Relaxed crystal structures

Au2Sb (P-3m1), relaxed in r2SCAN:
{"group": "P-3m1", "cell": {"a": 4.01, "c": 4.747}, "sites": [["Au", "2d", "1/3", "2/3", 0.3368], ["Sb", "1a", 0, 0, 0]]}

NiBi2 (P-3m1), relaxed in r2SCAN:
{"group": "P-3m1", "cell": {"a": 4.006, "c": 5.452}, "sites": [["Ni", "1a", 0, 0, 0], ["Bi", "2d", "1/3", "2/3", 0.2318]]}

PdPb2 (P-3m1), relaxed in r2SCAN:
{"group": "P-3m1", "cell": {"a": 3.726, "c": 6.336}, "sites": [["Pd", "1a", 0, 0, 0], ["Pb", "2d", "1/3", "2/3", 0.283]]}

PdHg2 (P-3m1), relaxed in r2SCAN:
{"group": "P-3m1", "cell": {"a": 4.515, "c": 3.348}, "sites": [["Pd", "1a", 0, 0, 0], ["Hg", "2d", "1/3", "2/3", 0.3074]]}

PtBi2 (P-3m1), relaxed in r2SCAN:
{"group": "P-3m1", "cell": {"a": 4.144, "c": 5.554}, "sites": [["Pt", "1a", 0, 0, 0], ["Bi", "2d", "1/3", "2/3", 0.2512]]}

PdTl2 (P-3m1), relaxed in r2SCAN:
{"group": "P-3m1", "cell": {"a": 4.273, "c": 4.815}, "sites": [["Pd", "1a", 0, 0, 0], ["Tl", "2d", "1/3", "2/3", 0.2751]]}

ThTe2 (P-3m1), relaxed in PBEsol:
{"group": "P-3m1", "cell": {"a": 4.449, "c": 6.778}, "sites": [["Th", "1a", 0, 0, 0], ["Te", "2d", "1/3", "2/3", 0.2594]]}

PaTe2 (P-3m1), relaxed in PBEsol:
{"group": "P-3m1", "cell": {"a": 4.17, "c": 6.87}, "sites": [["Pa", "1a", 0, 0, 0], ["Te", "2d", "1/3", "2/3", 0.2691]]}

Cu2Te (P-3m1), relaxed in r2SCAN:
{"group": "P-3m1", "cell": {"a": 3.954, "c": 3.935}, "sites": [["Te", "1a", 0, 0, 0], ["Cu", "2d", "1/3", "2/3", 0.3659]]}

PdBi2 (P-3m1), relaxed in r2SCAN:
{"group": "P-3m1", "cell": {"a": 4.241, "c": 5.307}, "sites": [["Pd", "1a", 0, 0, 0], ["Bi", "2d", "1/3", "2/3", 0.2425]]}
